Relaxed structures from a DFT study of the gas-phase ligand exchange Ga(CH3)3 + Zn(C2H5)2 → Ga(C2H5)(CH3)2 + Zn(C2H5)(CH3)

They can include metastable forms and fragments. Learned potentials proposed many of the starting structures.

The products' complex (7 C, 1 Ga, 19 H and 1 Zn atoms, singlet), relaxed in ωB97X-D3(BJ):
28
pbc="F F F"
Ga 0.403 -0.744 -1.093
C 1.106 -2.424 -1.838
H 1.661 -2.22 -2.769
H 1.795 -2.931 -1.146
H 0.292 -3.123 -2.087
C -0.94 -1.892 0.803
H -1.538 -2.39 0.024
H -1.393 -2.178 1.77
H 0.061 -2.351 0.818
C -1.135 0.146 -1.998
H -0.756 0.585 -2.936
H -1.619 0.972 -1.45
H -1.911 -0.587 -2.269
Zn -1.179 0.083 0.922
C 1.587 0.377 0.063
H 2.281 0.853 -0.655
H 1.068 1.23 0.533
C 2.38 -0.41 1.111
H 3.12 0.215 1.64
H 2.928 -1.251 0.655
H 1.718 -0.844 1.879
C -1.817 1.865 1.411
H -1.892 1.929 2.511
H -2.859 1.932 1.046
C -1.005 3.051 0.872
H 0.011 3.078 1.299
H -1.478 4.02 1.11
H -0.889 3.009 -0.224

The reactants' complex (7 C, 1 Ga, 19 H and 1 Zn atoms, singlet), relaxed in ωB97X-D3(BJ):
28
pbc="F F F"
Ga -0.477 0.65 -1.155
C -0.412 -1.215 -1.853
H 0.248 -1.911 -1.31
H -0.031 -1.183 -2.888
H -1.42 -1.658 -1.887
C -1.826 1.916 -1.83
H -2.772 1.416 -2.089
H -2.043 2.707 -1.095
H -1.451 2.411 -2.741
C 1.221 1.427 -0.434
H 1.704 1.919 -1.297
H 1.035 2.211 0.316
H 1.971 0.73 -0.027
Zn 0.175 -0.746 1
C 1.776 -1.758 1.486
H 1.492 -2.589 2.155
H 2.404 -1.088 2.102
C 2.597 -2.295 0.305
H 2.035 -3.045 -0.277
H 2.881 -1.495 -0.399
H 3.532 -2.782 0.635
C -1.629 0.124 1.09
H -2.112 -0.692 1.664
H -2.307 0.218 0.224
C -1.648 1.421 1.912
H -1.06 1.327 2.84
H -2.67 1.717 2.203
H -1.215 2.262 1.348
